Relaxed surfaces of Sr6O5 (P-1)

Miller indices refer to the conventional cell with roughly a = 7.4 Å, b = 11.6 Å, c = 13.3 Å, alpha = 100.0°, beta = 82.1°, gamma = 108.4°. A slab's termination, or an adsorbate's site, needn't be the most stable one. Unless it was free, the lattice is the bulk crystal's, which may come from another functional.

A (001) slab with O2 beyond the crystal's formula (92 O and 108 Sr atoms), relaxed in r2SCAN+rVV10:
200
Lattice="11.613 0 0 -4.62 13.9555 0 0 0 36.3608" pbc="T T F"
Sr 6.74 2.274 7.647
Sr -0.911 3.606 7.644
Sr 0.227 0.051 7.655
Sr 5.734 5.896 7.746
Sr -2.254 7.101 7.735
Sr 4.602 9.182 7.732
Sr -3.381 10.387 7.741
Sr 3.265 12.676 7.653
Sr 3.485 1.163 7.814
Sr 2.397 4.676 7.789
Sr 1.176 8.141 7.788
Sr -0.038 11.608 7.788
O 1.214 2.343 7.898
O 4.633 3.494 7.931
O 0.049 5.845 7.919
O 3.493 6.973 7.933
O 6.979 8.144 7.931
O -1.14 9.312 7.928
O 2.306 10.436 7.925
O -2.278 12.787 7.925
O 1.139 13.942 7.902
O 0.003 0.004 10.293
Sr 9.284 1.169 10.325
Sr 1.172 2.345 10.347
O 6.962 2.32 10.318
O -1.142 3.496 10.323
O 5.824 5.811 10.343
O -2.304 6.971 10.316
Sr 6.975 8.146 10.344
O 4.652 9.307 10.338
O 8.142 10.472 10.341
O 3.494 12.786 10.323
O 3.484 1.163 10.355
Sr 4.659 3.501 10.371
Sr 8.147 4.62 10.355
O 2.343 4.659 10.354
Sr 0.019 5.82 10.355
Sr 3.486 6.979 10.38
O 1.174 8.141 10.372
Sr -1.13 9.314 10.373
Sr 2.339 10.457 10.365
O 0.014 11.627 10.354
Sr 5.808 11.636 10.356
Sr -2.3 12.776 10.362
Sr 1.183 13.949 10.353
Sr 0.01 0.01 12.815
Sr -2.305 6.983 12.825
Sr 3.48 1.161 12.924
O 9.281 1.167 12.898
O 1.175 2.339 12.924
Sr 6.956 2.308 12.889
Sr -1.146 3.489 12.922
O 8.134 4.636 12.883
Sr 2.339 4.662 12.902
Sr 5.825 5.822 12.919
O 3.498 6.977 12.945
Sr 1.169 8.139 12.941
O -1.139 9.317 12.936
Sr 4.649 9.291 12.898
Sr 8.147 10.465 12.929
Sr 0.028 11.641 12.902
O 5.817 11.625 12.882
Sr 3.505 12.797 12.912
O 1.186 13.953 12.935
O 4.653 3.492 12.971
O 0.024 5.812 12.967
O 6.971 8.144 12.966
O 2.339 10.47 12.973
O -2.29 12.79 12.965
Sr 1.208 2.406 15.415
Sr 8.1 4.581 15.386
Sr 3.494 6.966 15.428
Sr -1.105 9.386 15.42
Sr 5.788 11.563 15.386
Sr 1.181 13.944 15.422
O 3.505 1.174 15.534
Sr 9.26 1.165 15.547
O 6.965 2.311 15.503
Sr 4.637 3.5 15.543
O 10.45 3.485 15.518
O 2.338 4.665 15.537
O 5.806 5.804 15.527
O 1.196 8.151 15.542
O 4.651 9.294 15.515
Sr 2.327 10.479 15.546
O 8.14 10.468 15.529
O 0.027 11.644 15.537
O 3.495 12.787 15.515
Sr 0.057 5.803 15.57
Sr 6.95 8.143 15.553
Sr -2.254 12.783 15.567
Sr 6.958 2.32 18.039
Sr 4.649 9.298 18.045
O 4.633 3.499 18.146
O 2.324 10.478 18.148
Sr 3.486 1.166 18.18
O 9.293 1.166 18.169
Sr 10.437 3.495 18.169
Sr 2.332 4.655 18.18
O 0.03 5.812 18.215
Sr 5.839 5.816 18.192
Sr 1.177 8.145 18.181
O 6.983 8.145 18.192
Sr 8.128 10.472 18.17
Sr 0.021 11.633 18.18
O -2.281 12.789 18.212
Sr 3.528 12.794 18.191
Sr 0.014 0.013 18.316
Sr -2.295 6.991 18.322
O 0.012 0.017 20.846
O 3.467 1.16 20.819
Sr 9.326 1.168 20.808
O -1.143 3.507 20.834
Sr 4.606 3.508 20.791
O 2.325 4.646 20.824
Sr 0.026 5.811 20.817
O 5.826 5.826 20.843
O 1.158 8.137 20.827
Sr 7.016 8.146 20.814
O -3.452 10.479 20.846
Sr 2.297 10.484 20.793
O 0.016 11.623 20.824
Sr -2.284 12.787 20.815
O 3.516 12.798 20.832
Sr 1.169 2.345 20.933
Sr 3.455 6.905 20.946
O -2.302 7 20.858
Sr -1.138 9.322 20.939
Sr 1.148 13.88 20.941
Sr 8.176 4.73 20.975
Sr 5.868 11.704 20.974
Sr 3.494 1.172 23.42
O 9.305 1.166 23.394
O 1.165 2.334 23.415
O 4.639 3.498 23.394
Sr 10.451 3.489 23.441
O 0.01 5.819 23.39
Sr 5.809 5.821 23.439
O 3.488 6.971 23.436
Sr 1.183 8.149 23.436
O -1.143 9.313 23.426
Sr -3.462 10.47 23.449
O 2.333 10.476 23.396
O -2.296 12.797 23.388
Sr 3.509 12.802 23.432
O 1.182 13.95 23.425
Sr 0.014 0.02 23.463
Sr 6.968 2.328 23.536
Sr 2.324 4.649 23.459
O 8.142 4.675 23.478
Sr -2.293 7.002 23.472
O 6.995 8.144 23.463
Sr 4.653 9.3 23.546
Sr 0.015 11.625 23.459
O 5.839 11.641 23.478
O 0.011 0.003 26.023
O 3.489 1.17 25.989
Sr 9.301 1.165 26.016
Sr 1.177 2.331 25.981
O 6.967 2.34 26.045
Sr 4.644 3.491 26.006
O 10.452 3.5 26.018
O 2.321 4.652 26.007
Sr 8.129 4.69 26.005
Sr 0.004 5.81 25.99
O 5.805 5.815 26.037
O -2.299 6.991 26.043
Sr 3.491 6.966 26.014
O 1.179 8.148 26.006
Sr 6.992 8.142 26.036
Sr -1.14 9.317 26.008
O -3.451 10.48 26.038
Sr 2.343 10.49 25.999
O 0.029 11.64 26.007
Sr 5.848 11.63 26.005
Sr -2.296 12.81 25.996
O 3.514 12.795 26.019
Sr 1.173 13.953 25.988
O 4.66 9.307 26.068
O 5.803 -0.001 28.433
O 9.297 1.167 28.43
O 1.17 2.338 28.428
O 4.614 3.466 28.441
O 0.03 5.817 28.43
O 2.321 10.48 28.436
O -2.263 12.83 28.436
O 3.449 6.967 28.463
Sr 1.178 8.147 28.547
O -1.096 9.325 28.459
Sr 0.061 0.129 28.629
Sr 3.487 1.17 28.573
Sr 6.917 2.21 28.626
Sr -1.071 3.415 28.614
Sr 2.266 4.634 28.572
Sr 0.081 11.658 28.573
Sr 3.424 12.879 28.62
Sr 5.574 5.704 28.717
Sr -2.077 7.037 28.714
Sr 4.436 9.26 28.705
Sr -3.222 10.59 28.707

A (001) slab (45 O and 54 Sr atoms), relaxed in r2SCAN+rVV10:
99
Lattice="7.3502 0 0 3.6497 11.0246 0 0 0 36.3608" pbc="T T F"
Sr 3.67 0.245 7.668
Sr 7.345 0.245 7.671
Sr 3.663 7.106 7.676
Sr 7.337 7.1 7.66
Sr 3.666 3.679 7.783
Sr 7.341 3.674 7.795
O 1.834 1.879 7.936
O 5.503 1.879 7.927
O 1.826 5.473 7.932
O 5.501 5.474 7.941
O 3.673 0.015 10.32
O 7.348 0.014 10.292
O 3.659 7.336 10.321
O 7.335 7.33 10.317
Sr 5.502 9.178 10.324
Sr 9.157 9.18 10.337
Sr 1.84 1.851 10.38
Sr 5.497 1.853 10.37
O 3.665 3.678 10.36
O 7.341 3.673 10.369
Sr 1.825 5.504 10.376
Sr 5.501 5.504 10.389
Sr 7.349 0.008 12.814
Sr 3.676 0.003 12.922
O 5.498 1.848 12.934
Sr 3.659 3.686 12.913
Sr 7.341 3.668 12.943
O 1.827 5.513 12.944
Sr 7.34 7.333 12.891
Sr 3.656 7.356 12.912
O 5.499 9.177 12.868
O 9.159 9.177 12.896
O 1.84 1.848 12.968
O 5.497 5.513 12.974
Sr 5.445 1.898 15.421
Sr 1.835 5.507 15.428
Sr 5.544 9.13 15.383
O 3.656 3.685 15.537
O 7.338 3.697 15.538
Sr 5.484 5.504 15.547
O 3.661 7.339 15.514
O 7.343 7.34 15.503
O 7.324 11.013 15.517
Sr 1.858 1.876 15.573
Sr 9.155 9.158 15.55
Sr 7.334 7.337 18.04
O 5.484 5.501 18.147
O 1.843 1.852 18.214
Sr 3.663 3.676 18.18
Sr 7.338 3.676 18.18
Sr 3.665 7.372 18.191
O 9.163 9.189 18.18
Sr 7.312 11.005 18.17
Sr 7.343 0.016 18.321
O 3.666 0.014 20.846
Sr 1.843 1.849 20.814
O 3.671 3.668 20.824
O 7.339 3.656 20.822
Sr 5.469 5.477 20.788
O 3.652 7.365 20.844
Sr 9.172 9.22 20.811
O 7.334 0.013 20.858
Sr 5.492 1.846 20.932
Sr 1.882 5.455 20.939
Sr 5.433 9.247 20.978
O 1.83 1.84 23.387
O 5.5 1.84 23.417
Sr 3.668 3.667 23.447
Sr 7.336 3.685 23.417
O 1.829 5.504 23.427
O 5.487 5.505 23.393
Sr 3.651 7.35 23.439
Sr 7.321 11.022 23.449
Sr 7.337 0.02 23.47
Sr 7.328 7.345 23.546
O 5.477 9.2 23.493
O 9.168 9.2 23.465
O 3.668 0.017 26.04
O 7.342 0.023 26.043
Sr 1.826 1.849 25.972
Sr 5.502 1.849 25.985
O 3.662 3.675 26
O 7.336 3.68 25.992
Sr 1.829 5.5 25.991
Sr 5.487 5.502 25.981
O 3.654 7.338 26.041
Sr 5.475 9.199 26.036
Sr 9.17 9.198 26.024
O 7.329 7.339 26.069
O 1.826 1.879 28.42
O 5.501 1.879 28.429
O 1.823 5.474 28.434
O 5.493 5.474 28.425
Sr 3.661 3.674 28.577
Sr 7.336 3.679 28.566
Sr 3.664 0.247 28.685
Sr 7.34 0.253 28.701
Sr 3.657 7.108 28.693
Sr 7.332 7.108 28.69

A (001) slab with O2 beyond the crystal's formula (47 O and 54 Sr atoms), relaxed in r2SCAN+rVV10:
101
Lattice="7.3502 0 0 3.6497 11.0246 0 0 0 36.3608" pbc="T T F"
Sr 3.749 0.087 7.737
Sr 7.28 0.088 7.733
Sr 7.411 7.249 7.73
Sr 3.592 7.255 7.741
Sr 3.671 3.674 7.791
Sr 7.346 3.67 7.801
O 1.839 1.849 7.92
O 5.51 1.85 7.906
O 1.83 5.493 7.909
O 5.505 5.494 7.925
O 9.168 9.18 7.909
Sr 1.843 1.829 10.345
O 3.669 7.35 10.336
O 7.331 7.344 10.332
Sr 9.164 9.178 10.321
O 3.661 11.019 10.31
O 7.321 11.019 10.335
Sr 5.502 1.855 10.36
O 3.669 3.675 10.352
O 7.345 3.67 10.36
Sr 1.828 5.495 10.365
Sr 5.503 5.518 10.354
Sr 5.505 9.176 10.388
Sr 7.343 0.007 12.824
Sr 3.682 0.002 12.928
O 5.501 1.846 12.926
Sr 3.661 3.683 12.899
Sr 7.344 3.666 12.929
O 1.829 5.509 12.935
Sr 7.349 7.328 12.896
Sr 3.653 7.351 12.918
O 5.501 9.175 12.891
O 1.842 1.845 12.965
O 5.499 5.51 12.971
O 9.162 9.176 12.958
Sr 5.445 1.902 15.417
Sr 1.837 5.502 15.424
Sr 5.548 9.126 15.389
O 3.657 3.684 15.537
O 7.339 3.696 15.536
Sr 5.486 5.501 15.543
O 3.664 7.333 15.522
O 7.343 7.334 15.51
Sr 9.156 9.155 15.549
O 7.324 11.019 15.525
Sr 1.86 1.877 15.567
Sr 7.336 7.334 18.043
O 5.484 5.498 18.147
O 1.842 1.855 18.214
Sr 3.663 3.676 18.18
Sr 7.338 3.676 18.18
Sr 3.663 7.37 18.192
O 9.163 9.189 18.18
Sr 7.313 11.008 18.169
Sr 7.341 0.018 18.318
O 3.662 0.02 20.838
Sr 1.84 1.852 20.817
O 3.67 3.669 20.824
O 7.338 3.657 20.825
Sr 5.467 5.476 20.794
O 3.652 7.359 20.836
Sr 9.171 9.222 20.812
O 7.334 0.019 20.85
Sr 5.49 1.851 20.936
Sr 1.882 5.451 20.944
Sr 5.429 9.251 20.972
Sr 3.674 0.002 23.443
O 1.828 1.843 23.39
O 5.498 1.844 23.426
Sr 7.333 3.687 23.431
O 1.826 5.507 23.434
O 5.485 5.508 23.396
Sr 3.645 7.351 23.433
O 9.164 9.202 23.403
Sr 7.328 0.025 23.465
Sr 3.665 3.67 23.462
Sr 7.334 7.346 23.537
O 5.476 9.203 23.47
O 3.658 0.003 26.025
O 7.346 0.009 26.029
Sr 1.823 1.835 26.007
Sr 5.499 1.858 25.996
O 3.658 3.678 26.009
O 7.332 3.683 26.001
Sr 1.825 5.498 26.001
Sr 5.484 5.524 26.015
O 3.656 7.358 26.026
Sr 5.471 9.202 25.973
Sr 9.163 9.199 26.04
O 7.316 7.359 26.05
O 1.822 1.859 28.435
O 5.488 5.503 28.441
O 5.497 1.86 28.452
O 9.167 5.503 28.455
O 9.159 9.197 28.451
Sr 3.735 0.098 28.619
Sr 7.266 0.104 28.631
Sr 3.656 3.679 28.57
Sr 7.331 3.683 28.559
Sr 3.578 7.266 28.624
Sr 7.397 7.265 28.628

A (001) slab with Sr2O4 beyond the crystal's formula (94 O and 110 Sr atoms), relaxed in r2SCAN+rVV10:
204
Lattice="11.613 0 0 -4.62 13.9555 0 0 0 41.5513" pbc="T T F"
Sr 9.289 1.162 7.784
O 9.288 1.164 10.163
Sr 0.183 0.078 10.324
Sr 6.786 2.25 10.325
Sr -0.95 3.55 10.323
Sr 5.728 5.868 10.341
Sr -2.252 7.081 10.332
Sr 4.6 9.203 10.329
Sr -3.375 10.416 10.335
Sr 3.303 12.735 10.329
Sr 3.486 1.164 10.39
Sr 2.368 4.657 10.387
Sr 1.176 8.142 10.405
Sr -0.009 11.629 10.387
O 4.625 3.495 10.538
O 0.047 5.842 10.527
O 3.49 6.975 10.51
O 6.979 8.144 10.513
O -1.137 9.312 10.507
O 2.309 10.44 10.533
O -2.27 12.788 10.532
O 1.218 2.347 10.559
O 1.135 13.94 10.564
Sr 9.286 1.168 12.807
O 11.597 0.002 12.886
O 6.981 2.322 12.907
O 10.451 3.482 12.908
O 5.821 5.812 12.944
O -2.305 6.973 12.917
Sr 6.975 8.146 12.928
O 4.653 9.306 12.938
O -3.468 10.472 12.942
O 3.514 12.801 12.911
O 3.484 1.164 12.976
Sr 1.193 2.347 12.973
Sr 4.653 3.499 12.968
Sr 8.136 4.643 12.974
O 2.34 4.663 12.963
Sr 0.018 5.82 12.955
Sr 3.488 6.976 12.967
O 1.174 8.141 12.967
Sr -1.133 9.319 12.961
Sr 2.341 10.459 12.964
O 0.017 11.625 12.963
Sr 5.819 11.615 12.973
Sr -2.295 12.78 12.959
Sr 1.163 13.948 12.98
Sr -0.006 0.017 15.404
Sr -2.305 6.989 15.427
Sr 3.479 1.162 15.537
O 9.282 1.168 15.489
O 1.172 2.341 15.536
Sr 6.969 2.305 15.478
Sr 10.459 3.478 15.51
O 8.132 4.641 15.489
Sr 2.339 4.666 15.506
Sr 5.821 5.824 15.52
O 3.497 6.978 15.541
Sr 1.169 8.139 15.535
O -1.137 9.317 15.532
Sr 4.648 9.288 15.498
Sr -3.462 10.465 15.529
Sr 0.028 11.638 15.506
O 5.819 11.623 15.488
Sr 3.513 12.81 15.5
O 1.188 13.954 15.545
O 4.655 3.492 15.57
O 0.022 5.811 15.563
O 6.971 8.145 15.562
O 2.341 10.473 15.569
O -2.29 12.792 15.565
Sr 1.205 2.407 18.016
Sr 8.1 4.581 17.985
Sr 3.492 6.967 18.027
Sr -1.103 9.385 18.02
Sr 5.788 11.564 17.985
Sr 1.184 13.944 18.023
O 3.506 1.174 18.14
Sr 9.26 1.166 18.141
O 6.967 2.311 18.101
Sr 4.64 3.499 18.14
O 10.448 3.484 18.114
O 2.339 4.666 18.138
O 5.804 5.806 18.126
Sr 6.95 8.144 18.15
O 1.196 8.152 18.136
O 4.651 9.293 18.113
Sr 2.33 10.482 18.14
O 8.142 10.468 18.128
O 0.027 11.643 18.138
O 3.497 12.789 18.112
Sr 0.055 5.801 18.163
Sr -2.256 12.783 18.164
Sr 6.959 2.32 20.636
Sr 4.649 9.299 20.641
O 4.634 3.5 20.743
O 2.324 10.478 20.742
Sr 3.487 1.166 20.776
O 9.293 1.166 20.764
Sr 10.437 3.495 20.764
Sr 2.332 4.655 20.776
O 0.029 5.811 20.808
Sr 5.839 5.816 20.787
Sr 1.176 8.144 20.775
O 6.983 8.144 20.787
Sr 8.128 10.472 20.765
Sr 0.021 11.633 20.776
O -2.281 12.788 20.809
Sr 3.528 12.794 20.786
Sr 0.014 0.012 20.91
Sr -2.296 6.99 20.915
O 0.012 0.018 23.438
O 3.467 1.159 23.415
Sr 9.326 1.167 23.402
O -1.141 3.505 23.425
Sr 4.608 3.51 23.388
O 2.324 4.645 23.414
Sr 0.023 5.811 23.411
O 5.828 5.827 23.437
O 1.157 8.137 23.411
Sr 7.016 8.145 23.411
O -3.454 10.478 23.439
Sr 2.299 10.483 23.388
O 0.016 11.623 23.413
Sr -2.287 12.785 23.411
O 3.514 12.799 23.423
Sr 1.171 2.344 23.524
Sr 3.458 6.904 23.535
O -2.304 6.999 23.45
Sr -1.141 9.322 23.528
Sr 1.146 13.881 23.532
Sr 8.176 4.73 23.566
Sr 5.868 11.703 23.566
Sr 3.494 1.171 26.017
O 9.305 1.166 25.989
O 1.167 2.333 26.01
O 4.641 3.5 25.988
Sr 10.455 3.487 26.031
Sr 2.324 4.645 26.046
O 0.008 5.819 25.981
Sr 5.817 5.833 26.041
O 3.491 6.969 26.016
Sr 1.184 8.149 26.014
O -1.145 9.313 26.006
O 2.333 10.475 25.986
Sr 0.015 11.628 26.046
O -2.298 12.794 25.983
Sr 3.505 12.801 26.022
O 1.18 13.949 26.019
Sr 0.015 0.023 26.053
Sr 6.968 2.322 26.125
O 8.144 4.67 26.062
Sr -2.306 7.006 26.073
O 6.994 8.143 26.063
Sr 4.669 9.294 26.147
Sr 8.143 10.457 26.051
O 5.837 11.644 26.063
O 0.01 0.004 28.613
O 3.489 1.169 28.585
Sr 9.301 1.165 28.623
Sr 1.175 2.334 28.585
O 6.968 2.338 28.634
O -1.158 3.499 28.607
Sr 4.645 3.491 28.597
O 2.323 4.648 28.588
Sr 8.14 4.668 28.578
Sr 0.01 5.812 28.583
O 5.825 5.829 28.644
Sr 3.47 6.964 28.578
O 9.295 6.989 28.645
O 1.179 8.147 28.575
Sr -1.12 9.318 28.571
Sr 2.338 10.486 28.592
O 8.142 10.466 28.641
O 0.026 11.642 28.588
Sr 5.836 11.651 28.578
Sr -2.298 12.807 28.588
O 3.511 12.794 28.609
Sr 1.176 13.948 28.59
Sr 6.99 8.143 28.744
O 4.679 9.309 28.666
O 5.8 -0.001 31.044
O 9.297 1.167 31.038
O 1.173 2.336 31.041
O 4.616 3.469 31.024
O 0.038 5.816 31.013
O 3.445 6.964 30.992
O -1.092 9.327 30.987
O 2.313 10.479 31.019
O -2.266 12.826 31.019
Sr 3.487 1.169 31.146
Sr 0.063 0.108 31.223
Sr 6.915 2.23 31.219
Sr -1.065 3.443 31.211
Sr 2.295 4.654 31.164
Sr 5.613 5.761 31.229
Sr -2.123 7.061 31.226
Sr 1.177 8.147 31.162
Sr 4.48 9.233 31.227
Sr -3.26 10.531 31.222
Sr 0.052 11.637 31.165
Sr 3.418 12.85 31.217
O 6.988 8.147 31.388
Sr 6.987 8.149 33.768

A (001) slab with Sr6O3 beyond the crystal's formula (88 O and 108 Sr atoms), relaxed in r2SCAN+rVV10:
196
Lattice="11.613 0 0 -4.62 13.9555 0 0 0 36.3608" pbc="T T F"
Sr -1.055 3.675 7.646
Sr 4.438 9.24 7.646
Sr 3.265 12.709 7.643
Sr -4.45 13.868 7.649
Sr 6.757 2.25 7.67
Sr 2.374 4.77 7.745
Sr 5.637 5.746 7.699
Sr -2.086 7.09 7.685
Sr -3.232 10.512 7.687
Sr 3.564 1.093 7.762
Sr 1.175 8.172 7.799
Sr 0.03 11.602 7.79
O 4.628 3.49 7.925
O 0.049 5.854 7.926
O 3.481 6.983 7.926
O -2.256 12.779 7.923
O 1.144 13.932 7.931
O -1.097 9.323 7.951
O 2.306 10.449 7.959
O 0.019 0.002 10.271
O 3.47 1.163 10.34
Sr 9.282 1.164 10.322
O 6.95 2.319 10.318
O -1.138 3.506 10.295
Sr 8.125 4.645 10.34
O 2.326 4.652 10.334
O 5.806 5.812 10.32
O -2.296 6.988 10.3
O 4.647 9.297 10.335
O -3.449 10.47 10.326
Sr 5.81 11.605 10.336
O 3.494 12.787 10.342
Sr 1.167 2.341 10.387
Sr 4.633 3.482 10.37
Sr 0.031 5.821 10.377
Sr 3.498 6.992 10.381
O 1.18 8.143 10.375
Sr 6.974 8.153 10.352
Sr -1.127 9.32 10.392
Sr 2.341 10.468 10.401
O 0.026 11.632 10.367
Sr -2.281 12.787 10.376
Sr 1.192 13.945 10.382
Sr -2.301 6.982 12.824
Sr -4.619 13.949 12.811
O 5.804 0.001 12.943
Sr 3.483 1.158 12.938
O 9.285 1.17 12.89
O 1.17 2.34 12.893
Sr 6.957 2.314 12.889
Sr 10.454 3.492 12.921
O 8.13 4.642 12.871
Sr 2.342 4.669 12.909
Sr 5.82 5.817 12.916
O 3.499 6.974 12.943
O 6.972 8.143 12.905
O -1.136 9.317 12.943
Sr 4.649 9.292 12.905
Sr -3.461 10.468 12.93
Sr 0.03 11.641 12.921
O 5.822 11.619 12.875
Sr 3.513 12.799 12.92
O 4.646 3.491 12.965
O 0.025 5.81 12.964
Sr 1.172 8.14 12.951
O 2.342 10.47 12.984
O -2.288 12.792 12.962
Sr 1.203 2.406 15.409
Sr 8.099 4.584 15.387
Sr 3.495 6.966 15.433
Sr -1.106 9.383 15.43
Sr 5.79 11.562 15.392
Sr 1.184 13.946 15.431
O 3.503 1.176 15.526
O 6.965 2.314 15.5
Sr 4.637 3.5 15.545
O 10.45 3.485 15.507
O 2.337 4.663 15.527
O 5.806 5.807 15.514
O 1.198 8.15 15.542
O 4.656 9.29 15.508
O 8.137 10.465 15.519
O 0.027 11.644 15.538
O 3.497 12.788 15.518
Sr 9.262 1.167 15.55
Sr 0.055 5.803 15.574
Sr 6.952 8.142 15.555
Sr 2.328 10.48 15.553
Sr -2.256 12.783 15.574
Sr 6.959 2.323 18.038
Sr 4.649 9.298 18.044
O 4.633 3.502 18.145
Sr 3.484 1.168 18.178
O 9.294 1.169 18.177
Sr 10.437 3.495 18.169
Sr 2.332 4.655 18.18
O 0.03 5.809 18.216
Sr 5.839 5.815 18.192
Sr 1.179 8.143 18.183
O 6.982 8.142 18.184
O 2.326 10.477 18.151
Sr 8.127 10.471 18.17
Sr 0.021 11.633 18.18
O -2.283 12.789 18.21
Sr 3.529 12.795 18.19
Sr 0.014 0.013 18.317
Sr -2.296 6.988 18.322
O 3.465 1.161 20.819
Sr 9.324 1.169 20.806
O -1.143 3.504 20.847
Sr 4.608 3.508 20.787
O 2.326 4.648 20.834
Sr 0.026 5.81 20.816
O 1.16 8.134 20.835
Sr 7.014 8.144 20.81
O -3.454 10.478 20.842
Sr 2.299 10.484 20.787
O 0.016 11.622 20.823
Sr -2.285 12.787 20.808
O 3.519 12.802 20.841
O 0.007 0.021 20.852
Sr 1.168 2.345 20.928
O 5.826 5.826 20.854
O -2.302 6.997 20.861
Sr -1.141 9.32 20.93
Sr 1.149 13.883 20.931
Sr 8.177 4.727 20.974
Sr 3.46 6.905 20.951
Sr 5.866 11.704 20.969
Sr 3.491 1.171 23.41
O 1.164 2.336 23.418
Sr -1.157 3.494 23.445
O 4.638 3.501 23.397
O 0.017 5.819 23.396
Sr 5.822 5.819 23.44
Sr 1.18 8.152 23.422
O -1.141 9.31 23.418
O 2.331 10.474 23.399
Sr 8.143 10.467 23.44
Sr 0.013 11.625 23.44
O -2.299 12.797 23.377
Sr 3.504 12.799 23.431
O 1.179 13.949 23.418
Sr 0.014 0.019 23.456
O 9.304 1.167 23.455
Sr 6.964 2.329 23.537
Sr 2.321 4.642 23.452
O 8.146 4.669 23.49
Sr -2.294 6.997 23.472
O 3.493 6.971 23.468
O 6.991 8.141 23.471
Sr 4.662 9.318 23.55
O 5.834 11.648 23.485
O 0.016 0.014 26.026
O 3.483 1.168 25.986
Sr 9.302 1.158 26.009
Sr 1.165 2.319 25.98
O -1.143 3.498 26.041
Sr 4.632 3.49 25.984
O 2.337 4.659 26.026
Sr 8.151 4.666 26.021
Sr 0.03 5.828 25.991
O -2.287 6.992 26.043
Sr 3.497 6.97 25.974
O 1.193 8.148 26.021
Sr 6.994 8.147 26.039
Sr -1.149 9.321 25.979
O -3.451 10.479 26.018
Sr 2.324 10.479 25.985
O 0.017 11.635 25.994
Sr 5.846 11.662 26.024
Sr -2.299 12.798 25.96
O 3.492 12.796 26.035
Sr 1.17 13.947 25.969
O 6.959 2.323 26.061
O 5.801 5.805 26.065
O 4.644 9.309 26.09
O 1.182 2.328 28.435
O 4.614 3.456 28.435
O 0.035 5.821 28.435
O -1.101 9.334 28.43
O 2.299 10.487 28.438
O -2.263 12.817 28.402
O 1.14 13.943 28.409
Sr 3.488 1.138 28.562
Sr 2.289 4.541 28.616
Sr 1.099 8.218 28.599
Sr 0.013 11.665 28.571
Sr 0.225 0.071 28.714
Sr 6.749 2.221 28.676
Sr -0.974 3.565 28.662
Sr 5.718 5.636 28.715
Sr -2.094 7.061 28.691
Sr 4.493 9.399 28.711
Sr -3.222 10.558 28.718
Sr 3.274 12.754 28.673
